Relaxed structures from a DFT study of interstitial Ga inside the layer in free-standing monolayer GaS

They can include metastable forms and reference structures, such as a clean host or a free molecule. Learned potentials proposed many of the starting structures, and made any amorphous part.

A slab (Ga73S72, charge +1), relaxed in HSE06:
145
Lattice="21.5908 0 0 -10.7954 18.6982 0 0 0 21" pbc="T T F"
S 1.787 5.316 8.105
S -5.303 17.598 8.107
S 8.878 17.599 8.107
S 7.199 2.071 8.2
S 10.789 2.08 8.198
S 14.375 2.08 8.197
S 17.965 2.071 8.199
S -1.813 5.21 8.2
S 5.387 5.21 8.2
S 8.985 5.195 8.202
S 12.582 5.197 8.199
S 16.18 5.195 8.202
S -3.615 8.315 8.197
S -0.021 8.335 8.204
S 3.595 8.335 8.204
S 7.189 8.315 8.197
S 10.785 8.31 8.199
S 14.38 8.31 8.199
S -5.409 11.421 8.198
S -1.809 11.428 8.193
S 1.787 11.433 8.198
S 5.383 11.428 8.193
S 8.982 11.421 8.198
S 12.582 11.426 8.202
S -7.196 14.534 8.199
S -3.593 14.523 8.204
S -0.007 14.54 8.198
S 3.581 14.54 8.198
S 7.167 14.523 8.204
S 10.77 14.534 8.199
S -1.785 17.655 8.204
S 1.787 17.657 8.193
S 5.359 17.655 8.203
S -0.023 2.085 8.28
S 3.597 2.084 8.281
S -9.009 17.648 8.28
Ga 1.786 3.33 9.212
Ga -7.024 18.592 9.211
Ga 10.599 18.593 9.211
Ga 10.803 0.007 9.269
Ga 14.362 0.007 9.268
Ga 5.437 3.147 9.275
Ga 9.001 3.121 9.268
Ga 12.582 3.124 9.268
Ga 16.164 3.121 9.267
Ga 19.727 3.147 9.274
Ga 7.197 6.246 9.268
Ga 10.787 6.236 9.268
Ga 14.377 6.236 9.268
Ga 17.968 6.246 9.267
Ga -0.026 6.272 9.262
Ga 3.6 6.272 9.262
Ga 8.99 9.346 9.268
Ga 12.582 9.345 9.268
Ga 16.175 9.346 9.268
Ga -1.827 9.363 9.268
Ga 1.787 9.367 9.269
Ga 5.401 9.363 9.268
Ga -3.606 12.445 9.268
Ga 7.18 12.445 9.268
Ga 10.778 12.449 9.268
Ga 14.386 12.449 9.268
Ga -0.013 12.465 9.267
Ga 3.587 12.465 9.267
Ga -5.383 15.55 9.263
Ga 8.957 15.55 9.263
Ga 12.582 15.522 9.274
Ga -1.796 15.574 9.269
Ga 1.787 15.583 9.267
Ga 5.37 15.574 9.268
Ga -3.569 18.692 9.263
Ga 7.143 18.692 9.263
Ga 1.788 1.037 10.502
Ga 10.803 0.007 11.729
Ga 14.361 0.007 11.729
Ga 5.437 3.147 11.725
Ga 9.001 3.121 11.731
Ga 12.582 3.124 11.731
Ga 16.163 3.121 11.731
Ga 19.728 3.147 11.725
Ga 7.197 6.246 11.731
Ga 10.787 6.236 11.731
Ga 14.377 6.236 11.731
Ga 17.968 6.246 11.731
Ga -0.026 6.272 11.735
Ga 3.6 6.272 11.736
Ga 8.99 9.346 11.731
Ga 12.582 9.345 11.731
Ga 16.175 9.346 11.731
Ga -1.827 9.363 11.729
Ga 1.787 9.367 11.728
Ga 5.401 9.363 11.729
Ga -3.606 12.445 11.729
Ga 7.18 12.445 11.729
Ga 10.778 12.449 11.731
Ga 14.387 12.449 11.731
Ga -0.013 12.465 11.73
Ga 3.587 12.465 11.73
Ga -5.383 15.549 11.735
Ga 8.957 15.549 11.735
Ga 12.582 15.522 11.725
Ga -1.796 15.573 11.729
Ga 1.787 15.583 11.73
Ga 5.37 15.573 11.728
Ga -3.568 18.692 11.736
Ga 7.142 18.692 11.735
Ga 1.787 3.331 11.792
Ga -7.023 18.591 11.792
Ga 10.597 18.592 11.793
S -0.023 2.085 12.722
S 3.597 2.084 12.721
S -9.008 17.648 12.721
S 7.2 2.071 12.8
S 10.789 2.079 12.801
S 14.376 2.08 12.8
S 17.965 2.071 12.799
S -1.813 5.211 12.799
S 5.387 5.211 12.799
S 8.985 5.195 12.797
S 12.582 5.197 12.799
S 16.179 5.195 12.796
S -3.615 8.315 12.8
S -0.021 8.336 12.793
S 3.595 8.336 12.793
S 7.189 8.315 12.801
S 10.785 8.31 12.799
S 14.38 8.31 12.799
S -5.408 11.421 12.8
S -1.809 11.428 12.804
S 1.787 11.433 12.799
S 5.383 11.428 12.804
S 8.982 11.421 12.8
S 12.582 11.426 12.796
S -7.196 14.534 12.799
S -3.593 14.523 12.794
S -0.007 14.54 12.799
S 3.581 14.54 12.799
S 7.167 14.523 12.793
S 10.77 14.534 12.799
S -1.785 17.655 12.794
S 1.787 17.657 12.804
S 5.359 17.655 12.794
S 1.787 5.319 12.895
S -5.301 17.597 12.893
S 8.875 17.597 12.893

A slab (Ga73S72, charge +1), relaxed in HSE06:
145
Lattice="21.5908 0 0 -10.7954 18.6982 0 0 0 21" pbc="T T F"
S -1.8 5.317 8.106
S -8.889 17.595 8.106
S 5.288 17.596 8.108
S 3.613 2.07 8.198
S 7.203 2.078 8.198
S 10.789 2.078 8.199
S 14.378 2.069 8.2
S 1.801 5.209 8.198
S 5.399 5.194 8.202
S 8.996 5.195 8.2
S 12.593 5.193 8.204
S 16.19 5.209 8.199
S -3.608 8.335 8.204
S 0.008 8.335 8.203
S 3.602 8.314 8.198
S 7.198 8.308 8.2
S 10.793 8.308 8.2
S 14.389 8.313 8.199
S -5.396 11.427 8.194
S -1.8 11.432 8.199
S 1.796 11.427 8.194
S 5.395 11.42 8.199
S 8.995 11.424 8.203
S 12.596 11.419 8.199
S -7.18 14.521 8.204
S -3.594 14.539 8.199
S -0.006 14.539 8.2
S 3.58 14.522 8.205
S 7.183 14.532 8.2
S 10.808 14.532 8.199
S -5.371 17.653 8.203
S -1.8 17.656 8.194
S 1.772 17.653 8.205
S 0.011 2.083 8.278
S 17.979 2.083 8.279
S 8.995 17.645 8.28
Ga -1.8 3.328 9.207
Ga -10.611 18.59 9.208
Ga 7.011 18.59 9.208
Ga 7.216 0.005 9.269
Ga 10.775 0.005 9.27
Ga 1.851 3.146 9.273
Ga 5.414 3.119 9.268
Ga 8.996 3.122 9.269
Ga 12.577 3.119 9.269
Ga 16.14 3.146 9.275
Ga 3.61 6.244 9.267
Ga 7.201 6.234 9.268
Ga 10.791 6.234 9.269
Ga 14.381 6.244 9.269
Ga -3.615 6.272 9.263
Ga 0.015 6.272 9.261
Ga 5.403 9.345 9.268
Ga 8.995 9.343 9.269
Ga 12.588 9.344 9.269
Ga -1.8 9.365 9.268
Ga 1.814 9.362 9.268
Ga 16.177 9.362 9.269
Ga 3.593 12.444 9.27
Ga 7.191 12.448 9.269
Ga 10.8 12.448 9.268
Ga 14.398 12.444 9.269
Ga -3.6 12.464 9.268
Ga 0 12.464 9.268
Ga -8.97 15.547 9.263
Ga 5.37 15.547 9.265
Ga 8.996 15.52 9.275
Ga -5.384 15.572 9.269
Ga -1.8 15.582 9.268
Ga 1.784 15.572 9.27
Ga -7.155 18.69 9.262
Ga 3.555 18.69 9.265
Ga 19.792 1.036 10.502
Ga 7.217 0.005 11.73
Ga 10.775 0.005 11.731
Ga 1.851 3.146 11.723
Ga 5.414 3.12 11.731
Ga 8.996 3.122 11.732
Ga 12.577 3.12 11.733
Ga 16.141 3.146 11.726
Ga 3.61 6.244 11.731
Ga 7.201 6.234 11.731
Ga 10.791 6.234 11.732
Ga 14.382 6.244 11.732
Ga -3.614 6.273 11.736
Ga 0.015 6.272 11.735
Ga 5.404 9.345 11.731
Ga 8.996 9.343 11.732
Ga 12.588 9.345 11.732
Ga -1.799 9.365 11.729
Ga 1.814 9.362 11.729
Ga 16.178 9.362 11.73
Ga 3.593 12.444 11.73
Ga 7.192 12.448 11.732
Ga 10.8 12.448 11.732
Ga 14.399 12.444 11.73
Ga -3.6 12.464 11.73
Ga 0.001 12.464 11.731
Ga -8.969 15.547 11.736
Ga 5.37 15.547 11.738
Ga 8.996 15.52 11.726
Ga -5.383 15.573 11.729
Ga -1.8 15.582 11.731
Ga 1.784 15.572 11.731
Ga -7.154 18.691 11.735
Ga 3.555 18.69 11.738
Ga -1.8 3.331 11.789
Ga -10.608 18.59 11.79
Ga 7.01 18.59 11.79
S 0.011 2.083 12.718
S 17.981 2.083 12.719
S 8.996 17.646 12.719
S 3.613 2.07 12.799
S 7.202 2.078 12.801
S 10.789 2.078 12.802
S 14.379 2.07 12.801
S 1.8 5.209 12.799
S 5.399 5.194 12.796
S 8.996 5.195 12.8
S 12.593 5.194 12.798
S 16.191 5.21 12.8
S -3.607 8.335 12.795
S 0.009 8.335 12.794
S 3.602 8.314 12.8
S 7.198 8.308 12.8
S 10.794 8.308 12.8
S 14.39 8.314 12.801
S -5.395 11.427 12.805
S -1.8 11.432 12.799
S 1.796 11.427 12.805
S 5.396 11.42 12.801
S 8.996 11.424 12.797
S 12.596 11.42 12.801
S -7.179 14.521 12.795
S -3.593 14.539 12.799
S -0.006 14.539 12.8
S 3.58 14.521 12.796
S 7.184 14.532 12.801
S 10.809 14.533 12.8
S -5.371 17.653 12.795
S -1.8 17.656 12.805
S 1.772 17.653 12.796
S -1.799 5.319 12.892
S -8.887 17.596 12.892
S 5.289 17.596 12.894

A slab (Ga73S72, net moment 1 μB), relaxed in HSE06:
145
Lattice="21.5908 0 0 -10.7954 18.6982 0 0 0 21" pbc="T T F"
S 0.071 2.024 8.12
S 17.914 2.015 8.124
S -1.795 5.279 8.108
S 3.618 2.064 8.16
S 7.196 2.071 8.187
S 10.786 2.066 8.182
S 14.375 2.051 8.204
S 1.802 5.218 8.216
S 5.403 5.186 8.187
S 9.001 5.183 8.186
S 12.6 5.178 8.191
S 16.194 5.18 8.195
S -3.599 8.32 8.203
S 0.001 8.335 8.168
S 3.598 8.315 8.189
S 7.2 8.299 8.183
S 10.8 8.294 8.186
S 14.398 8.294 8.19
S -5.405 11.42 8.182
S -1.81 11.427 8.194
S 1.791 11.428 8.18
S 5.395 11.415 8.173
S 8.996 11.411 8.183
S 12.594 11.407 8.185
S -7.205 14.527 8.188
S -3.612 14.539 8.181
S -0.016 14.538 8.182
S 3.582 14.529 8.18
S 7.18 14.522 8.189
S 10.794 14.522 8.187
S -8.987 17.629 8.156
S 1.782 17.647 8.196
S 5.366 17.626 8.167
S 8.966 17.626 8.22
S -5.41 17.653 8.193
S -1.814 17.652 8.181
Ga -1.786 3.105 8.948
Ga 1.822 3.127 9.24
Ga 5.403 9.344 9.247
Ga 9 9.334 9.249
Ga 1.793 9.355 9.249
Ga 7.192 12.444 9.247
Ga 3.596 12.453 9.239
Ga -1.815 15.577 9.249
Ga 5.377 15.566 9.248
Ga -7.218 18.695 9.245
Ga 10.788 18.654 9.241
Ga 5.394 3.104 9.252
Ga 8.993 3.107 9.253
Ga 12.578 3.101 9.259
Ga 16.173 3.1 9.256
Ga -3.603 6.237 9.251
Ga 3.623 6.244 9.261
Ga 7.204 6.223 9.251
Ga 10.801 6.218 9.254
Ga 14.394 6.219 9.262
Ga 0.016 6.26 9.294
Ga 12.598 9.331 9.254
Ga -1.786 9.351 9.261
Ga 16.185 9.351 9.258
Ga 10.796 12.445 9.251
Ga -3.613 12.465 9.251
Ga -0.007 12.465 9.25
Ga 14.388 12.452 9.253
Ga 8.987 15.535 9.26
Ga -5.41 15.574 9.251
Ga 1.784 15.567 9.25
Ga 12.59 15.574 9.251
Ga 7.17 18.645 9.301
Ga -3.609 18.692 9.251
Ga -0.019 18.69 9.252
Ga 3.593 18.664 9.262
Ga 19.515 1.739 11.129
Ga -0.788 4.002 11.144
Ga 1.874 3.128 11.694
Ga 5.402 3.108 11.718
Ga 8.994 3.108 11.714
Ga 12.578 3.098 11.718
Ga 16.195 3.06 11.719
Ga -3.56 6.234 11.716
Ga 7.212 6.223 11.712
Ga 10.809 6.217 11.716
Ga 14.418 6.205 11.723
Ga 3.637 6.253 11.718
Ga 5.41 9.346 11.708
Ga 9.004 9.331 11.711
Ga 12.603 9.325 11.716
Ga -1.799 9.383 11.728
Ga 1.822 9.4 11.715
Ga 16.188 9.351 11.717
Ga 7.194 12.436 11.708
Ga 10.799 12.437 11.712
Ga -3.619 12.476 11.712
Ga -0.01 12.473 11.712
Ga 3.597 12.45 11.698
Ga 14.388 12.45 11.713
Ga 5.349 15.514 11.715
Ga 8.986 15.519 11.717
Ga -5.413 15.577 11.711
Ga -1.821 15.58 11.711
Ga 1.774 15.563 11.712
Ga 12.591 15.565 11.718
Ga 10.817 18.613 11.694
Ga -7.215 18.695 11.717
Ga -3.613 18.694 11.711
Ga -0.033 18.69 11.712
Ga 3.555 18.66 11.73
Ga 0.076 6.469 11.793
Ga 7.004 18.488 11.8
S -0.032 2.091 12.664
S 17.889 1.92 12.814
S 3.623 2.064 12.815
S 7.197 2.07 12.781
S 10.781 2.064 12.787
S 14.367 2.05 12.775
S 1.834 5.234 12.774
S 5.417 5.189 12.784
S 9.007 5.184 12.781
S 12.608 5.175 12.783
S 16.233 5.158 12.765
S -1.727 5.337 12.818
S -3.6 8.322 12.771
S 3.609 8.33 12.78
S 7.204 8.3 12.777
S 10.801 8.293 12.781
S 14.404 8.288 12.784
S -5.405 11.424 12.786
S 5.394 11.415 12.777
S 8.996 11.406 12.777
S 12.597 11.402 12.781
S -1.818 11.457 12.782
S 1.803 11.457 12.783
S -7.203 14.526 12.78
S -3.617 14.547 12.782
S -0.025 14.542 12.782
S 3.559 14.5 12.783
S 7.172 14.505 12.779
S 10.798 14.509 12.784
S -8.983 17.627 12.82
S 1.749 17.638 12.782
S 8.967 17.593 12.77
S -5.413 17.655 12.772
S -1.825 17.652 12.782
S 0.032 8.48 12.884
S 5.245 17.52 12.892

A slab (Ga73S72, charge -1), relaxed in HSE06:
145
Lattice="21.5908 0 0 -10.7954 18.6982 0 0 0 21" pbc="T T F"
S 9.444 17.401 6.955
S 10.983 14.395 8.447
S -8.776 17.571 8.449
Ga 9.216 15.922 8.648
Ga 10.608 18.339 8.648
S -0.069 2.016 8.729
S 3.609 2.07 8.731
S 9.008 11.421 8.731
S -7.115 14.496 8.726
S 7.216 14.633 8.729
S 7.219 2.077 8.784
S 1.778 5.15 8.783
S 5.4 5.191 8.764
S 9.007 5.188 8.804
S -3.58 8.261 8.828
S 0.004 8.284 8.794
S 3.601 8.309 8.775
S 7.2 8.31 8.764
S 10.807 8.291 8.784
S 14.418 8.27 8.814
S -5.351 11.383 8.769
S -1.766 11.408 8.802
S 1.824 11.436 8.794
S 12.629 11.378 8.756
S 5.425 11.467 8.783
S -3.537 14.525 8.77
S 0.052 14.552 8.828
S -5.338 17.654 8.756
S -1.752 17.659 8.814
S 10.824 2.077 8.856
S -1.815 5.112 8.875
S 16.201 5.135 8.902
S 12.61 5.17 8.856
S 3.661 14.598 8.876
S 1.855 17.682 8.901
S 17.972 1.944 9.037
S 14.425 2.06 8.973
S 5.504 17.744 9.038
Ga -8.998 15.583 9.652
Ga 1.761 3.017 9.794
Ga 5.396 3.108 9.822
Ga 3.584 6.213 9.825
Ga 7.193 6.235 9.84
Ga 1.803 9.347 9.844
Ga 12.613 9.329 9.849
Ga 5.408 9.372 9.825
Ga 9.003 9.355 9.822
Ga -7.161 12.438 9.802
Ga -3.574 12.451 9.845
Ga 7.264 12.549 9.793
Ga 10.818 12.49 9.753
Ga -5.356 15.564 9.802
Ga -7.207 18.667 9.753
Ga -3.572 18.693 9.849
Ga 9.003 3.113 9.879
Ga -0.009 6.197 9.863
Ga 10.801 6.229 9.879
Ga 14.409 6.212 9.92
Ga 17.999 6.192 9.929
Ga -5.376 9.324 9.87
Ga -1.784 9.327 9.869
Ga 0.027 12.464 9.869
Ga 3.625 12.491 9.863
Ga -1.767 15.576 9.87
Ga 1.838 15.596 9.929
Ga 0.025 18.696 9.92
Ga 19.776 3.006 9.963
Ga 12.607 3.109 9.962
Ga 5.486 15.65 9.963
Ga 16.231 3.075 10.05
Ga 3.654 18.686 10.05
Ga 7.253 18.666 10.361
Ga 9.376 17.438 10.634
Ga 12.52 15.624 12.139
Ga 10.768 12.544 12.22
Ga -7.278 18.682 12.22
Ga 1.748 3.061 12.257
Ga 5.375 3.107 12.281
Ga 8.976 3.119 12.34
Ga -0.007 6.23 12.32
Ga 3.584 6.22 12.285
Ga 7.184 6.24 12.301
Ga 10.783 6.249 12.34
Ga -1.796 9.347 12.331
Ga 1.798 9.35 12.306
Ga -5.402 9.365 12.332
Ga 5.402 9.368 12.285
Ga 8.993 9.373 12.281
Ga 12.58 9.379 12.305
Ga -7.204 12.478 12.255
Ga -3.605 12.469 12.308
Ga 0.003 12.463 12.331
Ga 3.597 12.473 12.32
Ga 7.219 12.537 12.257
Ga -5.412 15.582 12.255
Ga -1.815 15.578 12.332
Ga -3.632 18.696 12.305
Ga 10.758 -0.001 12.38
Ga 12.578 3.126 12.42
Ga 19.743 3.098 12.438
Ga 17.981 6.242 12.39
Ga 14.376 6.266 12.379
Ga 1.786 15.587 12.389
Ga 5.39 15.633 12.438
Ga 16.194 3.147 12.512
Ga 3.573 18.682 12.512
Ga 8.963 15.929 12.559
Ga 10.478 18.552 12.558
Ga 17.798 0.113 12.808
S -7.255 14.577 13.249
S 3.569 2.05 13.309
S 1.795 5.15 13.337
S 5.434 11.452 13.337
S 9.005 11.466 13.309
S 12.559 11.483 13.309
S 10.785 14.603 13.304
S -9.053 17.638 13.304
S -5.464 17.662 13.309
S -0.009 2.032 13.39
S 7.159 2.077 13.375
S 10.749 2.085 13.445
S -1.784 5.224 13.433
S 5.383 5.186 13.353
S 8.97 5.209 13.389
S 12.565 5.23 13.445
S -3.6 8.342 13.415
S 0.013 8.31 13.388
S 3.607 8.306 13.35
S 7.196 8.327 13.353
S 10.777 8.343 13.375
S 14.37 8.365 13.406
S -1.805 11.43 13.385
S 1.805 11.416 13.388
S -5.417 11.454 13.37
S -3.631 14.546 13.37
S -0.028 14.529 13.416
S 3.58 14.515 13.433
S 7.231 14.573 13.391
S -1.858 17.653 13.406
S 14.352 2.102 13.532
S 16.159 5.277 13.491
S 1.71 17.648 13.491
S 17.966 2.282 13.735
S 5.208 17.581 13.734
S 8.786 17.781 14.045

A slab (Ga73S72, charge -2, net moment 1 μB), relaxed in HSE06:
145
Lattice="21.5908 0 0 -10.7954 18.6982 0 0 0 21" pbc="T T F"
S 18.016 2.203 8.08
S -1.78 5.236 8.14
S 3.572 14.506 8.14
S 10.808 14.528 8.129
S 5.298 17.578 8.072
S 9.041 17.633 8.129
S -8.977 17.657 8.13
S 0.022 2.126 8.207
S 3.615 2.08 8.181
S 7.21 2.078 8.181
S 10.812 2.067 8.174
S 14.41 2.07 8.186
S 1.806 5.218 8.195
S 5.41 5.191 8.172
S 9.009 5.187 8.184
S 12.613 5.185 8.176
S 16.207 5.23 8.203
S -3.6 8.327 8.197
S 0.002 8.324 8.176
S 3.601 8.31 8.168
S 7.206 8.302 8.172
S 10.802 8.299 8.182
S 14.393 8.319 8.171
S -5.406 11.434 8.171
S -1.814 11.435 8.175
S 1.789 11.419 8.176
S 5.38 11.41 8.198
S 9.002 11.412 8.182
S 12.587 11.425 8.187
S -3.609 14.546 8.171
S -0.016 14.536 8.194
S 7.165 14.502 8.212
S -7.212 14.552 8.194
S 1.773 17.63 8.198
S -5.401 17.667 8.186
S -1.808 17.656 8.169
Ga 17.941 0.027 8.966
Ga 0.005 0.033 9.243
Ga 5.408 3.118 9.245
Ga 9.022 3.104 9.247
Ga 12.61 3.108 9.247
Ga 16.22 3.132 9.236
Ga -0.018 6.247 9.248
Ga 3.622 6.239 9.248
Ga 7.2 6.231 9.243
Ga 10.819 6.217 9.248
Ga 1.799 9.35 9.239
Ga 5.404 9.326 9.249
Ga 9 9.34 9.246
Ga 12.6 9.346 9.249
Ga 16.184 9.361 9.245
Ga -3.613 12.474 9.242
Ga 3.576 12.475 9.248
Ga 10.787 12.491 9.244
Ga 14.39 12.469 9.246
Ga -5.403 15.584 9.246
Ga -1.814 15.584 9.244
Ga 8.973 15.56 9.243
Ga 12.555 15.605 9.234
Ga -7.223 18.693 9.244
Ga -3.593 18.696 9.248
Ga -0.014 18.689 9.248
Ga 3.596 18.667 9.231
Ga -1.768 3.137 9.319
Ga 1.835 3.139 9.262
Ga -3.544 6.236 9.259
Ga 14.395 6.249 9.25
Ga -1.787 9.358 9.251
Ga 7.196 12.424 9.265
Ga -0.002 12.451 9.251
Ga 1.822 15.534 9.255
Ga 5.393 15.552 9.319
Ga 19.096 0.902 11.055
Ga 6.977 17.296 11.059
Ga 3.58 -0.002 11.712
Ga 7.206 -0.001 11.702
Ga 0.062 0.053 11.678
Ga 5.418 3.118 11.706
Ga 9.033 3.101 11.702
Ga 12.638 3.092 11.708
Ga 16.268 3.12 11.694
Ga 1.854 3.155 11.714
Ga 3.631 6.244 11.698
Ga 7.205 6.228 11.703
Ga 10.827 6.208 11.702
Ga 14.401 6.245 11.707
Ga -3.562 6.273 11.725
Ga 0.01 6.3 11.718
Ga 1.8 9.349 11.694
Ga 5.404 9.316 11.699
Ga 9.004 9.33 11.706
Ga 12.6 9.341 11.703
Ga -1.791 9.369 11.705
Ga 16.175 9.373 11.705
Ga -0.012 12.449 11.704
Ga 3.548 12.422 11.717
Ga 7.19 12.396 11.716
Ga -3.62 12.478 11.704
Ga 10.787 12.48 11.712
Ga 14.385 12.472 11.699
Ga 1.784 15.53 11.722
Ga 8.982 15.494 11.679
Ga -5.409 15.585 11.699
Ga -1.829 15.585 11.704
Ga 12.55 15.607 11.712
Ga 3.635 18.632 11.69
Ga -0.007 18.685 11.705
Ga -1.721 3.388 11.793
Ga 5.206 15.38 11.794
S 8.956 17.678 12.632
S 14.453 2.043 12.733
S 1.785 17.634 12.748
S 3.634 2.08 12.778
S 7.22 2.078 12.769
S 10.826 2.064 12.773
S 0.06 2.157 12.774
S 18.084 2.216 12.774
S 1.821 5.24 12.769
S 5.416 5.191 12.776
S 9.014 5.184 12.765
S 12.621 5.174 12.775
S 16.206 5.221 12.752
S 3.599 8.31 12.776
S 7.208 8.295 12.777
S 10.806 8.29 12.77
S 14.393 8.319 12.782
S -3.614 8.361 12.771
S 0.013 8.361 12.786
S -5.414 11.444 12.778
S -1.825 11.442 12.779
S 1.763 11.391 12.785
S 5.368 11.384 12.772
S 9.011 11.393 12.78
S 12.589 11.422 12.766
S 7.157 14.449 12.777
S -3.621 14.548 12.777
S -0.05 14.532 12.77
S 10.806 14.524 12.829
S -7.219 14.555 12.753
S 5.327 17.512 12.771
S -8.977 17.658 12.828
S -5.397 17.666 12.765
S -1.806 17.655 12.78
S -1.756 5.405 12.928
S 3.44 14.401 12.924

A slab (Ga73S72, charge +2, net moment 1 μB), relaxed in rev-vdW-DF2:
145
Lattice="21.6599 0 0 -10.83 18.7581 0 0 0 21" pbc="T T F"
S 0.031 2.104 8.192
S 3.628 2.087 8.17
S 7.226 2.086 8.176
S 10.824 2.087 8.175
S 14.422 2.087 8.167
S 18.02 2.105 8.191
S 1.817 5.226 8.17
S 5.423 5.215 8.172
S 9.025 5.213 8.172
S 12.628 5.215 8.171
S 16.233 5.226 8.167
S -1.804 5.32 8.156
S 3.615 8.341 8.175
S 7.223 8.335 8.172
S 10.828 8.335 8.172
S 14.436 8.342 8.174
S -3.616 8.359 8.171
S 0.008 8.36 8.172
S -5.413 11.465 8.172
S -1.805 11.468 8.177
S 1.804 11.465 8.172
S 5.413 11.456 8.173
S 9.026 11.454 8.17
S 12.637 11.457 8.174
S -7.205 14.573 8.173
S -3.607 14.589 8.177
S -0.003 14.588 8.176
S 3.595 14.573 8.171
S 7.213 14.571 8.168
S 10.838 14.571 8.169
S -8.931 17.662 8.158
S -5.393 17.712 8.174
S -1.805 17.715 8.173
S 1.784 17.712 8.172
S 5.323 17.663 8.152
S 9.026 17.677 8.185
Ga -1.805 3.273 9.14
Ga -10.708 18.686 9.135
Ga 7.099 18.686 9.131
Ga 3.683 0.018 9.275
Ga 7.24 0.007 9.272
Ga 10.812 0.007 9.27
Ga 14.369 0.018 9.271
Ga 5.443 3.142 9.271
Ga 9.025 3.138 9.271
Ga 12.608 3.142 9.269
Ga 1.874 3.167 9.275
Ga 16.175 3.167 9.272
Ga 0.053 6.31 9.273
Ga 3.638 6.269 9.27
Ga 7.23 6.258 9.27
Ga 10.821 6.258 9.27
Ga 14.412 6.269 9.269
Ga 17.997 6.309 9.272
Ga -1.805 9.395 9.271
Ga 1.821 9.393 9.27
Ga 5.426 9.373 9.27
Ga 9.026 9.368 9.269
Ga 12.626 9.373 9.27
Ga 16.23 9.393 9.27
Ga -3.61 12.506 9.272
Ga 0.001 12.506 9.272
Ga 3.607 12.486 9.269
Ga 7.22 12.472 9.268
Ga 10.831 12.472 9.269
Ga 14.444 12.486 9.27
Ga -5.402 15.624 9.273
Ga -1.804 15.632 9.272
Ga 1.792 15.625 9.271
Ga 5.394 15.56 9.27
Ga 9.025 15.551 9.272
Ga 12.656 15.559 9.274
Ga 19.855 1.044 10.502
Ga 3.684 0.018 11.732
Ga 7.24 0.007 11.735
Ga 10.811 0.007 11.733
Ga 14.368 0.018 11.728
Ga 5.442 3.142 11.735
Ga 9.025 3.138 11.733
Ga 12.608 3.142 11.733
Ga 1.874 3.166 11.729
Ga 16.176 3.167 11.727
Ga 0.053 6.309 11.731
Ga 3.638 6.269 11.734
Ga 7.23 6.258 11.733
Ga 10.821 6.258 11.733
Ga 14.412 6.269 11.733
Ga 17.997 6.309 11.729
Ga -1.805 9.395 11.732
Ga 1.821 9.393 11.733
Ga 5.425 9.373 11.732
Ga 9.025 9.368 11.732
Ga 12.625 9.373 11.732
Ga 16.23 9.393 11.733
Ga -3.61 12.506 11.733
Ga 0.001 12.506 11.733
Ga 3.607 12.486 11.732
Ga 7.22 12.472 11.732
Ga 10.83 12.473 11.733
Ga 14.444 12.485 11.733
Ga -5.401 15.625 11.734
Ga -1.804 15.632 11.733
Ga 1.792 15.624 11.731
Ga 5.394 15.561 11.727
Ga 9.025 15.551 11.727
Ga 12.656 15.559 11.731
Ga -1.806 3.274 11.858
Ga -10.706 18.684 11.866
Ga 7.097 18.686 11.863
S 0.029 2.103 12.808
S 3.627 2.087 12.836
S 7.226 2.087 12.829
S 10.824 2.087 12.828
S 14.423 2.087 12.833
S 18.02 2.104 12.807
S 1.816 5.225 12.835
S 5.423 5.215 12.832
S 9.025 5.213 12.831
S 12.628 5.215 12.831
S 16.233 5.225 12.833
S -1.805 5.32 12.846
S 3.615 8.341 12.828
S 7.222 8.335 12.83
S 10.828 8.335 12.83
S 14.435 8.341 12.828
S -3.617 8.359 12.831
S 0.007 8.359 12.832
S -5.413 11.464 12.831
S -1.805 11.467 12.828
S 1.804 11.465 12.831
S 5.414 11.457 12.828
S 9.025 11.454 12.83
S 12.637 11.457 12.828
S -7.205 14.572 12.832
S -3.606 14.588 12.828
S -0.002 14.589 12.828
S 3.596 14.574 12.829
S 7.213 14.572 12.831
S 10.836 14.571 12.833
S -8.931 17.661 12.848
S -5.392 17.712 12.833
S -1.804 17.715 12.832
S 1.785 17.712 12.83
S 5.323 17.662 12.846
S 9.025 17.678 12.813
